Relaxed structures: amorphous SiO2/HfO2 with an oxide layer of 75% Ba and 25% Ac

Each slab has the added oxide between SiO2 below and HfO2 above. Learned potentials melted, quenched and relaxed it. DFT then relaxed only its middle, for up to 12 steps.

A slab (Ac2Ba6Hf24O105Si24), relaxed in r2SCAN:
161
Lattice="10.5 0 0 0 10.5 0 0 0 30" pbc="T T F"
O 3.676 7.601 5.391
O 3.082 10.198 5.525
O 5.307 5.463 5.606
O 2.122 2.226 5.688
O 2.661 4.949 5.681
O 0.123 4.007 5.883
O 5.762 9.239 5.898
Si 3.829 6.07 5.988
O 0.396 0.261 6.116
O 7.866 4.524 6.14
O 7.292 7.121 6.131
Si 4.127 9.036 6.07
O 8.884 2.026 6.241
Si 1.704 3.715 6.244
O 8.358 9.813 6.195
Si 1.979 0.696 6.263
Si 6.698 5.622 6.487
Si 9.169 3.607 6.565
Si 7.172 8.71 6.564
Si 9.377 0.523 6.693
O 3.804 6.419 7.571
O 4.008 9.13 7.687
O 1.901 3.538 7.847
O 2.336 0.606 7.858
O 6.119 5.39 8.039
O 9.402 3.874 8.15
O 7.287 8.563 8.198
O 9.405 0.626 8.32
O 8.967 6.445 8.434
Si 3.455 10.267 8.682
Si 4.685 5.792 8.762
Si 9.754 5.168 9.055
O 0.86 5.498 9.107
Si 8.414 7.812 9.108
O 4.608 0.813 9.205
Si 2.061 4.354 9.194
O 3.615 4.769 9.474
O 9.677 8.822 9.516
O 4.981 7.052 9.708
Si 9.8 10.489 9.723
O 0.643 0.854 10.035
O 2.713 9.679 10.003
O 1.738 3.376 10.414
O 7.566 7.368 10.434
O 9.395 4.783 10.578
Si 5.342 0.588 10.727
O 6.591 10.053 10.818
Si 6.04 6.866 10.925
O 8.919 0.399 10.972
Si 1.075 2.032 11.052
O 5.871 2.033 11.292
O 6.094 5.354 11.38
Si 2.701 10.259 11.577
Ba 0.863 7.112 11.85
O 4.297 10.454 11.798
O 2.28 1.36 11.864
Si 7.826 10.141 11.923
O 10.405 2.631 11.967
Si 9.432 3.953 12.019
O 5.526 7.779 12.193
O 7.983 3.328 12.315
O 3.145 6.508 12.443
O 1.667 9.392 12.396
Ba 4.135 4.051 12.539
O 8.51 8.917 12.65
Si 6.801 2.271 12.679
O 7.452 0.801 13.034
O 9.912 5.024 13.093
Si 4.338 7.235 13.259
Ba 7.743 6.565 13.442
O 5.91 2.806 13.856
O 3.826 8.488 14.136
O 5.09 6.126 14.176
Ba 10.49 10.178 14.437
Si 3.439 9.118 15.61
O 3.905 0.181 15.65
O 0.892 1.675 15.847
O 9.746 8.05 15.773
O 7.971 6.043 15.89
O 1.843 9.275 15.868
Ba 9.662 3.898 16.067
Ba 6.129 1.235 16.284
Ac 5.556 6.123 16.624
Si 8.499 7.434 16.571
O 4.19 8.231 16.727
O 7.199 8.39 16.722
Hf 2.485 1.167 16.827
O 3.804 2.67 16.936
O 7.541 3.262 16.923
Ac 0.578 8.569 18.138
O 8.888 7.184 18.166
O 2.634 10.114 18.412
O 5.556 4.702 18.62
O 2.54 7.256 18.576
O 8.995 9.893 18.627
O 1.978 1.999 18.654
O 9.395 2.107 18.709
O 5.8 2.162 18.743
O 9.411 4.592 18.701
O 5.724 7.326 18.717
O 5.753 9.924 18.703
O 2.193 4.509 18.802
Hf 7.594 3.247 18.933
Hf 3.984 3.282 18.947
Hf 4.055 8.547 18.979
Hf 7.405 8.648 18.975
Hf 0.494 3.279 19.326
O 0.427 7.022 20.089
Hf 9.274 0.643 20.218
Hf 2.267 6.015 20.199
Hf 9.241 5.98 20.204
Hf 2.216 0.624 20.265
Hf 5.759 0.754 20.253
Hf 5.723 5.947 20.287
O 3.931 1.842 20.369
O 7.56 1.8 20.429
O 7.563 7.134 20.395
O 4.029 7.13 20.548
O 0.564 9.851 20.526
O 7.462 4.574 20.591
O 0.506 1.864 20.708
O 4.024 4.574 20.678
O 3.947 9.807 20.671
O 7.453 9.811 20.703
O 0.473 4.621 20.791
O 2.244 0.461 22.356
O 5.744 0.464 22.351
O 9.235 0.463 22.353
O 2.246 5.713 22.36
O 5.749 5.715 22.362
O 9.238 5.714 22.364
O 2.249 3.184 22.549
O 5.746 3.187 22.555
O 9.244 3.187 22.552
O 2.248 8.434 22.552
O 5.75 8.433 22.555
O 9.246 8.433 22.552
Hf 0.497 4.301 22.841
Hf 3.997 4.3 22.843
Hf 7.495 4.304 22.846
Hf 0.496 9.549 22.837
Hf 3.999 9.548 22.836
Hf 7.497 9.55 22.836
Hf 2.247 1.711 23.939
Hf 5.745 1.709 23.939
Hf 9.243 1.713 23.938
Hf 2.248 6.963 23.944
Hf 5.749 6.963 23.949
Hf 9.246 6.964 23.948
O 0.489 0.416 24.309
O 3.999 0.414 24.309
O 7.492 0.417 24.31
O 0.498 5.666 24.316
O 3.997 5.666 24.318
O 7.494 5.667 24.326
O 0.498 2.857 24.361
O 3.994 2.856 24.368
O 7.495 2.859 24.368
O 0.497 8.109 24.366
O 3.998 8.108 24.366
O 7.5 8.111 24.371

A slab (Ac2Ba6Hf24O105Si24), relaxed in r2SCAN:
161
Lattice="10.5 0 0 0 10.5 0 0 0 30" pbc="T T F"
O 2.317 4.683 5.276
O 10.159 4.002 5.439
O 4.77 3.497 5.47
O 4.715 6.122 5.547
O 7.372 3.883 5.828
Si 3.841 4.795 5.869
O 1.594 2.268 6.05
Si 1.159 3.825 6.065
O 6.919 7.622 6.08
O 6.469 1.469 6.302
O 2.811 0.039 6.422
Si 6.066 3.047 6.353
Si 8.874 3.632 6.39
O 8.157 9.908 6.423
Si 5.41 7.195 6.557
O 4.389 8.449 6.625
O 8.982 2.022 6.684
O 9.612 7.793 6.837
Si 7.846 0.887 6.979
Si 8.081 8.376 6.964
Si 2.26 1.358 7.199
Si 3.17 9.232 7.316
O 3.602 4.779 7.468
O 1.856 8.238 7.482
O 1.033 4.197 7.652
O 8.996 4.578 7.713
O 5.712 3.369 7.925
O 3.384 2.216 8.011
Si 0.318 7.854 7.958
O 5.585 6.609 8.072
O 1.217 0.791 8.302
Si 4.162 3.597 8.41
O 7.567 8.204 8.524
O 7.768 0.681 8.565
Si 10.361 4.846 8.566
O 0.245 6.421 8.731
O 3.718 9.927 8.692
O 10.392 9.069 8.934
Si 6.351 7.374 9.248
Si 0.591 10.435 9.512
O 4.481 4.005 9.963
O 10.366 4.176 10.001
O 5.368 8.377 10.017
Si 4.596 9.786 10.045
Si 7.32 0.412 10.129
O 5.646 0.535 10.115
O 6.453 6.116 10.261
O 1.777 9.867 10.386
O 10.126 0.739 10.521
O 7.742 9.569 10.844
Si 5.375 5.067 10.918
O 7.842 1.677 11.084
O 3.903 9.697 11.526
Si 10.416 4.318 11.62
O 4.111 5.747 11.687
Si 9.325 1.465 11.76
O 6.41 4.286 11.912
Si 2.28 10.133 11.914
O 1.365 4.953 12.031
O 9.146 5.252 12.048
Ba 9.48 8.213 12.106
O 10.118 2.822 12.167
O 2.408 1.142 12.406
Ba 4.773 2.078 12.454
Si 2.864 5.266 12.731
Si 7.632 5.08 12.851
O 1.388 9.233 12.854
O 7.163 6.605 12.965
O 9.274 0.606 13.135
Ac 5.555 8.364 13.342
O 2.706 6.729 13.453
O 3.357 4.05 13.616
O 7.728 9.119 13.902
O 5.184 0.206 14.091
O 7.857 4.223 14.152
Si 8.557 10.356 14.503
Ba 1.401 0.624 14.856
Si 2.747 7.14 15.031
O 7.632 0.928 15.302
O 4.306 7.518 15.434
O 9.79 9.827 15.38
O 2.127 8.594 15.453
Hf 5.635 0.688 15.946
O 1.99 6.042 15.905
Ba 8.419 3.171 16.299
O 3.616 0.367 16.392
Ba 3.081 3.842 16.494
Ba 10.378 7.562 16.516
O 5.716 2.436 16.943
O 0.402 2.771 16.89
Hf 3.601 8.968 16.949
O 5.766 9.53 16.977
O 1.938 8.84 18.074
O 4.669 7.673 18.442
O 4.704 4.45 18.542
O 9.688 0.808 18.757
O 1.843 0.956 18.844
Hf 0.635 2.56 18.822
O 1.937 4.092 18.769
O 7.264 4.408 18.801
O 9.943 8.158 18.839
O 6.887 0.848 18.875
O 7.206 7.705 18.938
Hf 5.908 2.799 18.973
Hf 6.056 9.418 19.026
Hf 5.8 6.054 19.223
Hf 0.419 9.838 19.261
O 4.28 9.996 19.684
O 4.32 2.447 20.141
O 9.541 2.865 20.089
Ac 2.834 7.68 20.136
Hf 8.343 0.901 20.368
Hf 3.05 4.304 20.412
O 9.541 6.033 20.375
Hf 8.625 7.804 20.411
Hf 3.042 0.905 20.471
Hf 8.431 4.469 20.538
O 4.414 5.884 20.588
O 7.049 2.603 20.841
O 7.02 9.599 20.835
O 9.529 9.712 20.772
O 1.806 2.571 20.925
O 7.009 6.057 20.918
O 1.716 9.768 20.889
O 1.774 5.781 20.96
O 2.952 0.814 22.563
O 8.203 0.807 22.571
O 2.95 4.316 22.567
O 8.201 4.313 22.571
O 2.946 7.823 22.565
O 8.197 7.812 22.57
O 0.426 0.815 22.758
O 5.677 0.814 22.764
O 0.425 4.316 22.759
O 5.677 4.314 22.765
O 0.421 7.816 22.759
O 5.672 7.814 22.762
Hf 1.542 2.565 23.048
Hf 1.539 6.067 23.05
Hf 1.541 9.566 23.047
Hf 6.792 2.563 23.057
Hf 6.789 6.066 23.055
Hf 6.791 9.564 23.055
Hf 4.205 0.812 24.149
Hf 4.202 7.815 24.15
Hf 9.46 0.811 24.151
Hf 4.205 4.313 24.151
Hf 9.457 4.313 24.152
Hf 9.455 7.814 24.151
O 2.913 2.566 24.52
O 8.166 2.566 24.526
O 2.91 6.069 24.521
O 8.164 6.066 24.525
O 2.913 9.57 24.521
O 8.164 9.563 24.527
O 0.106 2.563 24.572
O 5.354 2.563 24.577
O 0.104 6.065 24.574
O 5.351 6.064 24.578
O 0.106 9.564 24.574
O 5.353 9.562 24.577

A slab (Ac2Ba6Hf24O105Si24), relaxed in r2SCAN:
161
Lattice="10.5 0 0 0 10.5 0 0 0 30" pbc="T T F"
O 1.498 8.148 5.295
O 4.139 8.991 5.425
O 9.318 9.075 5.397
O 3.448 6.298 5.715
O 6.758 9.815 5.664
Si 2.994 7.885 5.898
Si 0.307 8.926 6.086
O 0.81 10.486 6.189
Si 8.231 9.89 6.323
Si 5.265 9.789 6.351
O 5.073 0.924 6.525
O 8.931 0.849 6.715
O 4.364 3.748 6.755
O 0.397 2.699 6.967
Si 3.603 5.219 6.976
Si 0.012 1.104 7.078
Si 4.455 2.186 7.362
O 2.082 4.79 7.406
O 2.825 8.132 7.506
O 10.45 8.149 7.504
O 2.952 1.601 7.561
O 5.263 8.869 7.728
O 8.076 9.159 7.756
Si 1.056 3.74 8.076
O 4.382 6.175 8.083
O 8.307 6.559 8.175
Si 9.045 8.014 8.334
Si 4.171 7.804 8.364
O 0.596 0.721 8.576
O 5.297 2.321 8.761
Si 2.056 1.378 8.894
O 6.665 4.502 8.876
O 10.365 4.466 8.882
O 7.91 2.021 9.164
O 1.754 2.916 9.315
Si 6.681 2.969 9.411
Si 7.444 5.8 9.376
O 9.874 7.445 9.701
O 3.905 8.219 9.883
O 2.796 0.576 10.038
Si 10.07 5.8 9.965
O 6.418 6.818 10.09
Ba 6.634 10.303 10.082
O 8.592 5.291 10.424
O 9.09 10.288 10.927
O 6.452 2.909 11.036
O 0.644 5.651 11.129
Ba 9.773 2.304 11.211
Si 3.708 8.143 11.524
Si 3.175 0.626 11.626
O 4.748 1.052 11.695
O 7.753 8.193 11.662
Si 6.55 7.08 11.763
O 2.809 6.878 11.904
O 3.067 9.562 12.045
O 5.223 8.062 12.065
Si 5.444 2.481 12.215
Si 8.638 9.455 12.216
O 2.29 1.804 12.336
O 4.246 3.537 12.331
Si 1.529 6.03 12.468
O 6.712 5.892 12.728
O 7.389 10.355 12.874
O 1.932 4.517 12.959
Si 2.862 3.205 13.135
O 9.715 9.001 13.286
O 8.807 2.056 13.388
O 6.196 2.128 13.585
O 0.765 6.874 13.567
Si 7.579 1.183 13.88
Si 10.25 7.927 14.462
O 3.3 2.798 14.61
O 9.073 6.969 14.975
Ba 6.672 8.074 14.965
O 0.745 2.712 15.167
Ba 7.177 4.381 15.338
O 7.559 0.69 15.381
O 5.354 6.073 15.565
O 0.463 8.829 15.559
Si 2.181 2.463 15.842
O 2.351 0.957 16.347
Ba 0.201 5.183 16.297
O 2.378 6.411 16.342
Ac 10.006 0.968 16.441
Ba 5.04 0.977 16.738
O 5.587 9.043 16.803
Hf 4.029 5.522 16.866
O 8.931 3.11 17.03
O 2.494 3.6 16.969
O 5.368 3.733 16.975
Ac 2.043 8.449 17.706
O 4.324 7.043 18.241
O 10.479 7.173 18.417
O 0.011 9.943 18.477
O 0.465 2.052 18.555
O 7.434 7.375 18.611
O 7.412 4.697 18.748
Hf 5.693 8.612 18.711
O 3.949 9.832 18.694
O 7.5 9.897 18.68
O 0.361 4.538 18.822
Hf 5.633 3.587 18.938
O 3.773 4.7 18.855
Hf 9.071 3.363 19.017
O 4.136 2.137 19.12
O 6.96 2.116 19.112
Hf 2.126 3.321 19.125
Hf 9.084 8.494 19.084
O 2.128 7.119 20
Hf 0.386 0.668 20.16
Hf 0.379 6.051 20.202
Hf 3.674 0.512 20.273
Hf 7.49 0.599 20.275
Hf 7.357 6.071 20.259
Hf 3.862 6.174 20.257
O 9.166 1.837 20.357
O 5.594 7.276 20.443
O 2.05 1.869 20.493
O 9.121 7.187 20.605
O 2.078 4.645 20.732
O 5.622 4.675 20.704
O 9.076 4.666 20.705
O 9.152 9.836 20.722
O 2.01 9.885 20.678
O 5.628 10.174 20.654
O 0.353 0.582 22.375
O 3.838 0.575 22.369
O 7.358 0.577 22.374
O 0.355 5.832 22.37
O 3.855 5.828 22.373
O 7.337 5.83 22.375
O 0.349 3.309 22.572
O 3.848 3.299 22.556
O 7.343 3.304 22.562
O 0.353 8.555 22.562
O 3.852 8.551 22.564
O 7.355 8.555 22.572
Hf 2.101 4.422 22.853
Hf 5.593 4.424 22.857
Hf 9.096 4.42 22.855
Hf 2.102 9.672 22.855
Hf 5.601 9.666 22.854
Hf 9.105 9.673 22.861
Hf 0.35 1.836 23.959
Hf 3.845 1.835 23.951
Hf 7.346 1.838 23.953
Hf 0.353 7.088 23.953
Hf 3.851 7.084 23.957
Hf 7.35 7.084 23.959
O 2.097 0.544 24.331
O 5.596 0.544 24.317
O 9.103 0.545 24.332
O 2.103 5.794 24.325
O 5.596 5.792 24.335
O 9.098 5.794 24.321
O 2.103 2.986 24.381
O 5.593 2.984 24.381
O 9.092 2.985 24.38
O 2.101 8.236 24.383
O 5.6 8.234 24.384
O 9.106 8.234 24.384

A slab (Ac2Ba6Hf24O105Si24), relaxed in r2SCAN:
161
Lattice="10.5 0 0 0 10.5 0 0 0 30" pbc="T T F"
O 9.98 6.447 5.284
O 8.835 9.25 5.305
O 1.002 4.284 5.63
O 8.344 1.584 5.712
Si 9.176 7.733 5.923
O 3.7 4.014 6.048
O 8.813 4.104 6.026
O 4.013 0.08 6.086
Si 10.143 5.045 6.125
O 7.734 7.048 6.115
O 5.351 8.254 6.079
Si 8.335 0.041 6.234
O 2.123 1.965 6.151
O 6.27 3.27 6.296
Si 7.845 2.907 6.547
Si 2.203 3.553 6.456
O 1.362 9.98 6.51
O 6.756 10.362 6.573
Si 2.582 0.539 6.738
O 5.545 5.747 6.666
Si 5.262 9.753 6.702
Si 6.294 7.138 6.796
Si 5.084 4.227 6.864
O 10.095 8.07 7.22
O 9.394 0.018 7.489
Si 0.196 9.522 7.575
O 10.331 5.324 7.727
O 1.98 3.914 8.044
O 7.871 2.614 8.162
O 2.798 0.661 8.338
O 6.611 7.559 8.343
O 4.989 9.603 8.289
O 4.756 4.007 8.434
Si 0.583 4.335 8.774
O 10.26 2.956 8.947
O 0.914 9.46 9.024
Si 5.815 8.672 9.313
Si 8.736 2.829 9.487
Si 2.015 0.043 9.665
O 5.811 1.738 9.814
Si 5.111 3.22 9.857
O 8.455 4.351 9.993
O 0.967 5.275 10.021
Ba 9.456 7.409 9.973
O 6.877 9.706 10.024
O 4.786 7.932 10.312
O 8.335 1.568 10.415
O 1.202 1.155 10.508
O 3.683 2.997 10.591
Si 6.871 0.794 10.683
O 2.928 9.68 10.651
O 6.019 4.202 10.78
Si 7.416 4.944 11.148
O 7.397 6.521 11.099
O 2.271 7.179 11.248
Si 3.514 8.309 11.343
Si 1.547 5.744 11.489
O 9.643 8.825 11.831
O 10.435 3.101 11.926
Si 0.811 1.715 11.999
Si 3.297 3.279 12.14
O 6.645 0.584 12.223
O 2.592 4.742 12.153
O 0.154 5.691 12.361
O 8.202 4.42 12.497
O 2.248 2.145 12.677
Ba 6.844 8.432 12.798
O 4.12 8.47 12.783
O 10.47 0.67 12.856
Si 9.812 4.328 12.867
O 4.595 3.258 13.065
Si 10.105 9.534 13.192
O 5.691 5.646 14.034
O 0.816 8.981 14.081
O 8.781 9.62 14.169
Ba 8.089 1.708 14.321
O 9.839 4.047 14.421
Si 4.941 4.258 14.379
O 3.491 4.44 15.082
Ba 3.599 7.19 15.085
O 5.948 3.296 15.246
Ba 3.837 1.583 15.543
Ac 7.314 5.397 16.084
Ac 10.21 9.145 16.308
Ba 1.084 4.465 16.373
O 8.928 1.004 16.551
O 1.913 2.009 16.698
O 1.668 7.314 16.666
O 5.482 6.723 16.768
O 9.046 6.955 16.8
O 0.334 0.391 18.379
O 6.988 0.359 18.437
O 3.771 0.497 18.367
Hf 8.871 1.516 18.422
O 10.48 2.981 18.429
O 7.31 5.603 18.437
O 7.181 2.9 18.457
O 3.902 2.971 18.486
O 3.759 8.261 18.503
Hf 1.944 1.685 18.639
Hf 1.925 7.186 18.601
O 0.075 8.306 18.626
O 7.193 8.117 18.666
Hf 5.439 6.965 18.751
O 0.458 5.721 18.867
O 3.253 5.704 18.863
Hf 8.948 6.922 18.887
Hf 5.477 1.602 18.965
Hf 3.82 4.218 20.023
Hf 7.226 4.26 20.012
Hf 3.695 9.603 20.043
O 8.926 0.211 20.055
Hf 10.489 4.152 20.065
O 5.48 5.422 20.121
Hf 7.173 9.561 20.061
Hf 0.206 9.687 20.092
O 1.995 0.298 20.264
O 1.916 3.208 20.338
O 8.898 5.443 20.321
O 5.4 0.249 20.423
O 5.495 2.93 20.54
O 8.882 2.916 20.515
O 1.945 8.222 20.478
O 5.401 8.225 20.516
O 8.93 8.227 20.56
O 0.175 4.123 22.174
O 3.673 4.121 22.178
O 7.178 4.126 22.18
O 0.18 9.372 22.187
O 3.689 9.375 22.185
O 7.184 9.377 22.19
O 0.18 1.598 22.369
O 3.68 1.599 22.375
O 7.18 1.603 22.381
O 0.18 6.851 22.373
O 3.68 6.852 22.372
O 7.179 6.853 22.38
Hf 1.929 2.717 22.659
Hf 5.429 2.717 22.666
Hf 8.931 2.718 22.662
Hf 1.93 7.968 22.667
Hf 5.431 7.969 22.672
Hf 8.931 7.971 22.672
Hf 0.182 0.136 23.765
Hf 3.681 0.133 23.767
Hf 7.181 0.135 23.771
Hf 0.177 5.381 23.757
Hf 3.676 5.382 23.759
Hf 7.178 5.383 23.764
O 1.926 4.092 24.128
O 5.427 4.092 24.133
O 8.929 4.093 24.131
O 1.933 9.343 24.136
O 5.432 9.345 24.141
O 8.932 9.344 24.144
O 1.928 1.285 24.19
O 5.428 1.285 24.195
O 8.935 1.286 24.192
O 1.929 6.532 24.188
O 5.425 6.531 24.195
O 8.93 6.532 24.192

A slab (Ac2Ba6Hf24O105Si24), relaxed in r2SCAN:
161
Lattice="10.5 0 0 0 10.5 0 0 0 30" pbc="T T F"
O 6.786 10.088 5.435
O 9.535 0.22 5.64
O 4.285 0.281 5.628
O 1.712 0.873 5.564
O 4.627 8.132 5.694
O 4.343 5.45 5.942
O 7.779 2.079 5.995
O 3.583 2.873 5.987
O 2.183 6.984 6.01
Si 5.308 9.598 6.046
Si 8.001 0.454 6.173
Si 3.167 1.306 6.196
O 9.868 6.897 6.319
Si 0.483 0.132 6.375
Si 3.774 6.914 6.406
O 8.024 4.979 6.586
O 0.832 9.074 6.649
Si 4.42 4.039 6.77
Si 0.841 7.464 6.798
Si 7.532 3.424 6.918
O 5.934 3.531 6.977
Si 8.569 6.41 7.209
O 7.524 7.674 7.451
O 5.565 9.463 7.643
O 7.997 10.326 7.702
O 0.487 0.898 7.822
O 3.092 1.121 7.801
O 3.866 6.94 8.051
Si 7.041 9.083 8.204
O 8.294 2.97 8.27
O 3.903 4.361 8.284
O 1.005 6.893 8.322
O 9.058 6.115 8.719
Si 1.804 0.98 8.767
Ba 0.416 3.825 8.771
Si 3.947 5.738 9.157
Si 10.239 7.068 9.408
O 1.728 2.229 9.722
O 2.081 10.161 9.731
O 9.412 8.394 9.789
O 6.964 9.056 9.798
Si 8.3 2.436 9.892
O 5.31 5.931 9.954
O 2.633 5.513 10.097
O 9.432 1.393 10.152
O 6.777 1.939 10.156
O 4.601 0.332 10.35
O 8.791 3.853 10.665
O 0.416 6.696 10.79
Si 8.059 8.346 10.756
Si 3.224 10.168 10.965
Si 5.71 1.207 11.133
O 7.452 6.901 11.102
Si 1.614 5.759 11.346
O 3.385 8.573 11.35
Si 6.051 6.128 11.398
O 0.727 4.41 11.651
O 5.006 2.381 12.007
O 6.306 4.68 12.012
Ba 0.233 0.359 12.13
Si 9.541 4.243 12.104
O 8.467 9.155 12.081
O 6.402 0.196 12.209
O 2.764 0.451 12.264
O 5.094 6.95 12.38
O 2.451 6.41 12.531
Si 3.626 7.6 12.655
O 9.609 2.818 12.962
Si 5.697 3.521 12.969
O 9.061 5.416 12.991
Si 7.518 9.975 13.178
O 7.001 2.773 13.6
O 8.541 0.653 13.695
Ba 1.737 3.219 13.988
O 4.623 3.973 14.028
Si 8.474 2.255 14.057
O 3.58 8.274 14.082
Ba 4.678 0.444 14.438
O 6.935 9.188 14.381
O 0.859 0.941 14.886
O 2.931 5.83 15.475
O 8.717 2.622 15.552
Ba 8.231 5.708 15.594
O 3.302 2.301 15.799
O 0.3 4.204 15.835
Hf 4.077 4.235 16.132
Hf 3.521 7.708 16.163
O 3.341 9.777 16.286
Hf 1.903 0.887 16.549
O 10.322 7.024 16.477
Ba 9.224 9.466 16.606
O 5.761 5.007 16.662
O 5.666 1.051 16.917
Hf 1.128 5.636 16.979
O 5.221 8.137 17.008
Hf 9.808 3.038 17.339
O 2.834 4.459 17.624
O 0.951 9.947 17.553
O 1.026 2.196 17.765
O 2.493 7.189 17.821
O 7.856 3.611 17.908
Hf 4.633 10.102 17.878
O 8.843 1.197 18.105
O 7.568 6.665 18.129
Hf 6.899 1.842 18.324
O 10.356 4.753 18.331
O 6.784 9.87 18.498
O 3.108 0.613 18.581
Hf 6.413 4.842 18.729
O 5.376 3.141 18.867
Hf 6.17 7.859 18.973
O 4.963 6.202 19.353
O 4.408 8.757 19.443
Hf 1.31 10.179 19.521
Ac 2.884 3.06 19.568
O 9.896 9.356 19.556
Ac 9.443 6.488 19.94
Hf 3.114 6.96 19.884
Hf 8.213 10.226 20.02
O 7.144 1.419 20.298
O 1.998 5.367 20.33
O 7.392 5.166 20.399
O 1.826 8.446 20.406
O 1.391 1.392 20.477
O 7.389 8.418 20.474
O 3.205 3.296 22.105
O 8.456 3.292 22.102
O 3.206 6.795 22.104
O 8.455 6.791 22.102
O 3.205 10.293 22.104
O 8.454 10.291 22.103
O 0.677 3.292 22.301
O 5.928 3.291 22.299
O 0.677 6.794 22.299
O 5.926 6.792 22.297
O 0.677 10.294 22.3
O 5.926 10.292 22.298
Hf 1.789 1.543 22.588
Hf 7.039 1.542 22.584
Hf 1.79 5.045 22.588
Hf 7.04 5.042 22.584
Hf 1.791 8.544 22.587
Hf 7.039 8.543 22.585
Hf 4.454 3.292 23.69
Hf 9.702 3.291 23.688
Hf 4.453 6.791 23.688
Hf 9.702 6.791 23.688
Hf 4.454 10.291 23.689
Hf 9.704 10.291 23.689
O 0.348 1.541 24.112
O 3.156 1.545 24.062
O 5.598 1.542 24.111
O 8.405 1.545 24.06
O 0.347 5.042 24.11
O 3.156 5.048 24.064
O 5.598 5.041 24.11
O 8.406 5.043 24.061
O 0.348 8.542 24.112
O 3.156 8.545 24.063
O 5.599 8.541 24.108
O 8.406 8.543 24.06

A slab (Ac2Ba6Hf24O105Si24), relaxed in r2SCAN:
161
Lattice="10.5 0 0 0 10.5 0 0 0 29" pbc="T T F"
O 10.209 9.089 5.044
O 7.659 10.104 5.034
O 9.969 1.146 5.131
O 5.818 1.536 5.149
O 5.078 9.391 5.109
O 4.571 6.675 5.225
O 2.568 8.235 5.244
O 1.618 2.688 5.394
Si 6.171 0 5.61
O 4.926 4.071 5.596
O 2.42 5.132 5.635
Si 9.177 10.267 5.564
Si 4.148 8.184 5.698
O 7.561 3.459 5.783
Si 1.2 8.951 5.758
O 1.77 10.483 5.77
Si 0.911 1.338 5.9
Si 6.017 2.934 5.988
Si 4.015 5.354 6.013
Si 1.333 4.062 6.229
O 10.188 4.301 6.236
Si 8.727 3.839 6.873
O 0.701 8.116 7.062
O 6.209 0.022 7.24
O 9.097 10.41 7.204
O 4.386 8.223 7.321
O 0.667 1.459 7.5
O 5.759 2.565 7.559
O 4.184 5.686 7.622
O 8.077 5.046 7.734
O 8.884 2.545 7.846
O 1.819 3.884 7.75
Si 9.695 1.157 8.09
O 8.736 7.695 8.189
Si 5.887 1.155 8.35
Si 4.749 7.035 8.381
Si 7.942 6.407 8.529
O 6.361 6.863 8.591
Si 0.97 7.788 8.597
O 1.399 6.259 8.707
O 2.249 8.785 9.01
Si 1.404 4.671 9.132
O 4.576 0.889 9.259
O 7.111 1.262 9.437
O 9.943 0.749 9.65
O 10.375 4.342 9.626
O 4.113 7.186 9.873
O 0.016 8.082 9.931
O 8.188 5.857 10.055
O 2.478 4.38 10.238
Si 3.133 8.429 10.298
Ba 7.782 8.894 10.337
O 8.187 3.203 10.522
Si 9.045 4.553 10.546
Si 4.594 0.559 10.863
O 4.131 9.493 10.962
Si 7.296 1.866 11.059
Si 10.14 0.848 11.272
O 6.098 0.496 11.447
Ac 4.36 4.607 11.508
O 2.108 8.152 11.521
Si 0.491 8.338 11.46
O 3.49 1.502 11.552
O 8.598 1.074 11.81
O 10.483 9.835 11.794
O 0.792 1.805 11.885
O 6.331 2.803 12.08
O 9.391 5.008 12.064
O 7.804 7.342 12.44
O 10.448 7.356 12.584
Si 2.315 1.875 12.695
Si 9.063 6.444 12.838
O 3.698 6.241 13.043
O 2.647 3.397 13.113
Si 6.11 2.835 13.785
Ba 3.566 8.761 13.817
O 2.305 0.803 13.879
O 5.113 4.142 13.856
O 5.521 1.472 14.405
O 9.131 6.008 14.367
O 7.49 3.275 14.463
Ba 9.964 3.111 14.645
Hf 3.209 5.1 14.631
O 1.351 4.819 15.087
Ba 7.23 10.097 15.242
Ba 6.898 5.581 15.491
O 2.988 7.023 15.633
Ac 0.27 6.671 16.035
O 4.592 9.285 16.15
Ba 3.627 1.388 16.265
O 4.131 4.365 16.313
O 8.97 0.978 16.367
O 8.547 8.029 16.38
O 9.359 4.7 16.686
Hf 3.57 8.176 17.391
O 1.982 9.423 17.704
O 2.398 3.025 18.013
O 2.001 6.223 17.996
O 7.21 9.901 18.045
Hf 3.451 4.761 18.107
O 7.317 6.188 18.124
Hf 8.737 0.914 18.241
O 4.623 6.543 18.214
O 7.807 2.845 18.313
Hf 8.359 8.123 18.285
Hf 8.776 4.699 18.497
O 9.811 6.698 18.706
O 0.055 1.402 18.901
O 9.713 9.518 18.902
O 5.165 1.297 18.993
O 4.439 8.953 19.092
O 5.021 4.303 19.34
Hf 1.142 9.9 19.438
Hf 1.307 2.763 19.62
O 10.395 4.309 19.567
Hf 6.014 6.192 19.629
Hf 5.92 10.011 19.629
Hf 6.301 2.741 19.683
Hf 0.984 6.208 19.703
O 7.075 8.034 20.042
O 1.768 8.061 20.145
O 2.22 0.998 20.187
O 7.481 1.044 20.194
O 2.338 4.647 20.151
O 7.391 4.649 20.195
O 0.924 2.813 21.794
O 6.174 2.815 21.799
O 0.929 6.316 21.797
O 6.177 6.314 21.798
O 0.927 9.818 21.797
O 6.177 9.817 21.799
O 3.452 2.815 21.996
O 8.703 2.814 21.994
O 3.456 6.313 21.995
O 8.705 6.315 21.992
O 3.455 9.815 21.995
O 8.704 9.815 22.001
Hf 2.341 1.064 22.28
Hf 7.592 1.065 22.284
Hf 2.342 4.565 22.281
Hf 7.591 4.564 22.281
Hf 2.344 8.064 22.281
Hf 7.593 8.064 22.283
Hf 4.927 2.814 23.386
Hf 10.178 2.813 23.382
Hf 4.929 6.313 23.384
Hf 10.178 6.313 23.382
Hf 4.929 9.815 23.384
Hf 10.181 9.813 23.385
O 0.977 1.065 23.754
O 3.784 1.065 23.807
O 6.225 1.066 23.756
O 9.035 1.066 23.809
O 0.974 4.564 23.752
O 3.783 4.565 23.81
O 6.224 4.563 23.755
O 9.033 4.564 23.805
O 0.976 8.066 23.753
O 3.785 8.065 23.806
O 6.226 8.063 23.755
O 9.035 8.062 23.809
